Relaxed structures: Fm-3m ScSb(100) on P-4m2 Si3Ge(110) [diamond structure (100)]

9 cells of ScSb(100) on 5 of Si3Ge(110), with [01-1] along [2-21]; the film is strained by −1.3% and −1.8% in the plane and +0.8% along its normal. The learned potential PET-MAD placed the film on the substrate, for up to three pairs of terminations. DFT then relaxed up to 6 Å on each side of the interface, with the rest of the substrate held and the rest of the film rigid, and the same atoms of each slab alone.

The interface (45 Ge, 20 H, 36 Sb, 36 Sc and 135 Si atoms), relaxed in r2SCAN+rVV10:
272
Lattice="-10.9406 5.496 0 -5.4703 -10.9919 0 0 0 50.4" pbc="T T F"
H -6.041 -8.744 7.16
H -13.23 -4.947 7.166
H -7.76 -4.947 7.166
H -11.511 -3.248 7.16
H -6.041 -3.248 7.16
H -13.23 0.549 7.166
H -7.76 0.549 7.166
H -2.289 0.549 7.166
H -11.511 2.248 7.16
H -6.041 2.248 7.16
Si -6.902 -9.588 8.033
Si -12.373 -4.092 8.033
Si -6.902 -4.092 8.033
Si -12.373 1.404 8.033
Si -6.902 1.404 8.033
H -10.165 -6.224 8.412
H -4.695 -6.224 8.412
H -10.165 -0.728 8.412
H -4.695 -0.728 8.412
H -10.165 4.768 8.412
H -8.977 -7.43 8.546
H -14.447 -1.934 8.546
H -8.977 -1.934 8.546
H -3.507 -1.934 8.546
H -8.977 3.562 8.546
Ge -5.541 -10.918 9.394
Ge -11.011 -5.422 9.394
Ge -5.541 -5.422 9.394
Ge -11.011 0.074 9.394
Ge -5.541 0.074 9.394
Si -8.165 -8.279 9.452
Si -13.635 -2.783 9.452
Si -8.165 -2.783 9.452
Si -2.695 -2.783 9.452
Si -8.165 2.713 9.452
Si -12.286 -6.89 10.767
Si -6.815 -6.89 10.767
Si -15.063 -4.094 10.766
Si -9.592 -4.094 10.766
Si -4.122 -4.094 10.766
Si -12.286 -1.394 10.767
Si -6.815 -1.394 10.767
Si -1.345 -1.394 10.767
Si -9.592 1.402 10.766
Si -4.122 1.402 10.766
Si -10.934 -8.237 12.146
Si -5.463 -8.237 12.146
Ge -13.682 -5.499 12.13
Ge -8.211 -5.499 12.13
Ge -2.741 -5.499 12.13
Si -10.934 -2.741 12.146
Si -5.463 -2.741 12.146
Ge -8.211 -0.003 12.13
Ge -2.741 -0.003 12.13
Si -10.934 2.755 12.146
Si -6.842 -9.584 13.501
Si -9.567 -6.902 13.511
Si -4.097 -6.902 13.511
Si -12.312 -4.088 13.501
Si -6.842 -4.088 13.501
Si -9.567 -1.406 13.511
Si -4.097 -1.406 13.511
Si -12.312 1.408 13.501
Si -6.842 1.408 13.501
Si -9.567 4.09 13.511
Si -8.205 -8.244 14.875
Ge -10.941 -5.496 14.875
Ge -5.47 -5.496 14.875
Si -13.676 -2.748 14.875
Si -8.205 -2.748 14.875
Si -2.735 -2.748 14.875
Ge -10.941 0 14.875
Ge -5.47 0 14.875
Ge 0 0 14.875
Si -8.205 2.748 14.875
Si -12.308 -6.897 16.242
Si -6.838 -6.897 16.242
Si -15.043 -4.095 16.242
Si -9.573 -4.095 16.242
Si -4.103 -4.095 16.242
Si -12.308 -1.401 16.242
Si -6.838 -1.401 16.242
Si -1.368 -1.401 16.242
Si -9.573 1.401 16.242
Si -4.103 1.401 16.242
Si -5.47 -8.244 17.61
Ge -13.676 -5.496 17.61
Ge -8.205 -5.496 17.61
Ge -2.735 -5.496 17.61
Si -10.941 -2.748 17.61
Si -5.47 -2.748 17.61
Ge -8.205 0 17.61
Ge -2.735 0 17.61
Si -10.941 2.748 17.61
Si -5.47 2.748 17.61
Si -6.838 -9.591 18.977
Si -9.573 -6.897 18.977
Si -4.103 -6.897 18.977
Si -12.308 -4.095 18.977
Si -6.838 -4.095 18.977
Si -9.573 -1.401 18.977
Si -4.103 -1.401 18.977
Si -12.308 1.401 18.977
Si -6.838 1.401 18.977
Si -9.573 4.095 18.977
Si -8.205 -8.244 20.345
Ge -10.941 -5.496 20.345
Ge -5.47 -5.496 20.345
Si -13.676 -2.748 20.345
Si -8.205 -2.748 20.345
Si -2.735 -2.748 20.345
Ge -10.941 0 20.345
Ge -5.47 0 20.345
Ge 0 0 20.345
Si -8.205 2.748 20.345
Si -12.308 -6.897 21.712
Si -6.838 -6.897 21.712
Si -15.043 -4.095 21.712
Si -9.573 -4.095 21.712
Si -4.103 -4.095 21.712
Si -12.308 -1.401 21.712
Si -6.838 -1.401 21.712
Si -1.368 -1.401 21.712
Si -9.573 1.401 21.712
Si -4.103 1.401 21.712
Si -5.47 -8.244 23.08
Ge -13.676 -5.496 23.08
Ge -8.205 -5.496 23.08
Ge -2.735 -5.496 23.08
Si -10.941 -2.748 23.08
Si -5.47 -2.748 23.08
Ge -8.205 0 23.08
Ge -2.735 0 23.08
Si -10.941 2.748 23.08
Si -5.47 2.748 23.08
Si -6.838 -9.591 24.448
Si -9.573 -6.897 24.448
Si -4.103 -6.897 24.448
Si -12.308 -4.095 24.448
Si -6.838 -4.095 24.448
Si -9.573 -1.401 24.448
Si -4.103 -1.401 24.448
Si -12.308 1.401 24.448
Si -6.838 1.401 24.448
Si -9.573 4.095 24.448
Si -8.205 -8.244 25.815
Ge -10.941 -5.496 25.815
Ge -5.47 -5.496 25.815
Si -13.676 -2.748 25.815
Si -8.205 -2.748 25.815
Si -2.735 -2.748 25.815
Ge -10.941 0 25.815
Ge -5.47 0 25.815
Ge 0 0 25.815
Si -8.205 2.748 25.815
Si -6.758 -6.958 27.128
Si -12.288 -6.91 27.216
Si -15 -4.112 27.202
Si -9.569 -4.098 27.207
Si -4.122 -4.093 27.21
Si -6.864 -1.389 27.198
Si -1.371 -1.403 27.155
Si -12.389 -1.333 27.151
Si -9.582 1.4 27.2
Si -4.09 1.4 27.203
Ge -8.123 -5.604 28.453
Si -11.028 -2.663 28.456
Ge -2.716 -0.025 28.542
Si -10.967 2.762 28.529
Si -5.386 -8.225 28.56
Ge -13.627 -5.5 28.612
Ge -2.776 -5.475 28.633
Si -5.54 -2.766 28.564
Ge -8.213 0.011 28.61
Si -5.451 2.732 28.614
Si -6.702 -9.649 29.854
Si -9.409 -6.976 29.921
Si -6.859 -4.229 29.914
Si -12.273 -3.978 29.93
Si -4.138 -1.424 29.902
Si -9.734 -1.347 29.898
Si -12.366 1.506 29.944
Si -9.604 4.084 29.924
Si -6.832 1.406 30.049
Si -4.094 -6.905 30.091
Ge -10.427 -5.06 31.035
Si -8.695 -3.205 30.98
Si -8.33 -8.722 31.249
Si -2.921 -2.767 31.345
Ge -5.814 -0.388 31.306
Ge -10.66 0.485 31.311
Si -7.947 3.093 31.286
Ge -16.182 -5.37 31.352
Ge -5.457 -5.455 31.529
Si -13.63 -2.766 31.505
Si -1.888 -0.806 32.119
Si -6.81 -7.393 32.346
Si -11.615 -6.689 32.271
Si -7.652 -1.657 32.308
Si -12.278 -0.937 32.302
Sb -8.544 2.347 33.795
Sc -15.072 -5.874 33.938
Sb -5.066 0.279 33.896
Sc -7.841 -9.79 33.979
Sc -3.826 -2.404 34.002
Sb -5.157 -8.673 34.123
Sb -2.994 -5.169 34.099
Sc -11.197 1.228 34.116
Sc -9.479 -4.202 34.24
Sb -6.7 -3.137 34.237
Sb -10.51 -1.59 34.238
Sb -8.564 -6.853 34.255
Sc -5.774 -5.828 34.333
Sb -12.276 -5.163 34.276
Sc -13.324 -2.508 34.323
Sc -11.211 -7.966 34.516
Sb -1.16 -1.551 34.488
Sc -7.853 -0.38 34.549
Sb -7.76 -9.677 37.126
Sc -5.048 -8.729 37.148
Sb -15.024 -5.962 37.118
Sc -3.074 -5.112 37.144
Sb -4.045 -2.386 37.128
Sc -8.543 -6.906 37.198
Sb -5.833 -5.931 37.24
Sc -12.269 -5.148 37.204
Sb -9.532 -4.172 37.194
Sc -6.803 -3.201 37.187
Sb -13.228 -2.41 37.236
Sc -10.512 -1.439 37.192
Sc -4.966 0.337 37.166
Sb -11.295 1.338 37.155
Sc -8.615 2.315 37.195
Sb -11.301 -7.878 37.312
Sc -1.349 -1.401 37.268
Sb -7.757 -0.466 37.328
Sb -4.972 -8.751 40.102
Sb -8.619 -6.919 40.102
Sb -12.266 -5.087 40.102
Sb -3.149 -5.087 40.102
Sb -6.795 -3.255 40.102
Sb -10.442 -1.423 40.102
Sb -1.325 -1.423 40.102
Sb -4.972 0.409 40.102
Sb -8.619 2.241 40.102
Sc -7.705 -9.669 40.198
Sc -11.352 -7.837 40.198
Sc -14.999 -6.005 40.198
Sc -5.882 -6.005 40.198
Sc -9.528 -4.173 40.198
Sc -13.175 -2.341 40.198
Sc -4.058 -2.341 40.198
Sc -7.705 -0.509 40.198
Sc -11.352 1.323 40.198
Sc -4.973 -8.747 42.941
Sc -8.62 -6.915 42.941
Sc -12.267 -5.083 42.941
Sc -3.15 -5.083 42.941
Sc -6.797 -3.251 42.941
Sc -10.444 -1.419 42.941
Sc -1.327 -1.419 42.941
Sc -4.973 0.413 42.941
Sc -8.62 2.245 42.941
Sb -7.707 -9.664 43.272
Sb -11.354 -7.832 43.272
Sb -15.001 -6 43.272
Sb -5.884 -6 43.272
Sb -9.531 -4.168 43.272
Sb -13.178 -2.336 43.272
Sb -4.06 -2.336 43.272
Sb -7.707 -0.504 43.272
Sb -11.354 1.328 43.272

The strained slab of Fm-3m ScSb(100) alone (36 Sb and 36 Sc atoms), relaxed in r2SCAN+rVV10:
72
Lattice="-10.9406 5.496 0 -5.4703 -10.9919 0 0 0 22.4" pbc="T T F"
Sb -4.963 -8.745 6.64
Sb -8.609 -6.913 6.64
Sb -12.256 -5.081 6.64
Sb -3.139 -5.081 6.64
Sb -6.786 -3.249 6.64
Sb -10.433 -1.417 6.64
Sb -1.316 -1.417 6.64
Sb -4.963 0.415 6.64
Sb -8.609 2.247 6.64
Sc -7.698 -9.661 6.931
Sc -11.345 -7.829 6.931
Sc -14.992 -5.997 6.931
Sc -5.874 -5.997 6.931
Sc -9.521 -4.165 6.931
Sc -13.168 -2.333 6.931
Sc -4.051 -2.333 6.931
Sc -7.698 -0.501 6.931
Sc -11.344 1.331 6.931
Sc -4.962 -8.749 9.656
Sc -8.609 -6.917 9.656
Sc -12.255 -5.085 9.656
Sc -3.139 -5.085 9.656
Sc -6.785 -3.253 9.656
Sc -10.432 -1.421 9.656
Sc -1.315 -1.421 9.656
Sc -4.962 0.411 9.656
Sc -8.609 2.243 9.656
Sb -7.697 -9.665 9.791
Sb -11.344 -7.833 9.791
Sb -14.991 -6.001 9.791
Sb -5.874 -6.001 9.791
Sb -9.52 -4.169 9.791
Sb -13.167 -2.337 9.791
Sb -4.05 -2.337 9.791
Sb -7.697 -0.505 9.791
Sb -11.344 1.327 9.791
Sb -4.961 -8.755 12.63
Sb -8.608 -6.923 12.63
Sb -12.255 -5.091 12.63
Sb -3.138 -5.091 12.63
Sb -6.785 -3.259 12.63
Sb -10.431 -1.427 12.63
Sb -1.314 -1.427 12.63
Sb -4.961 0.405 12.63
Sb -8.608 2.237 12.63
Sc -7.694 -9.672 12.726
Sc -11.341 -7.84 12.726
Sc -14.988 -6.008 12.726
Sc -5.871 -6.008 12.726
Sc -9.518 -4.176 12.726
Sc -13.164 -2.344 12.726
Sc -4.047 -2.344 12.726
Sc -7.694 -0.512 12.726
Sc -11.341 1.32 12.726
Sc -4.962 -8.75 15.469
Sc -8.609 -6.918 15.469
Sc -12.256 -5.086 15.469
Sc -3.139 -5.086 15.469
Sc -6.786 -3.254 15.469
Sc -10.433 -1.422 15.469
Sc -1.316 -1.422 15.469
Sc -4.962 0.41 15.469
Sc -8.609 2.242 15.469
Sb -7.696 -9.668 15.8
Sb -11.343 -7.836 15.8
Sb -14.99 -6.004 15.8
Sb -5.873 -6.004 15.8
Sb -9.52 -4.172 15.8
Sb -13.167 -2.34 15.8
Sb -4.05 -2.34 15.8
Sb -7.696 -0.508 15.8
Sb -11.343 1.324 15.8
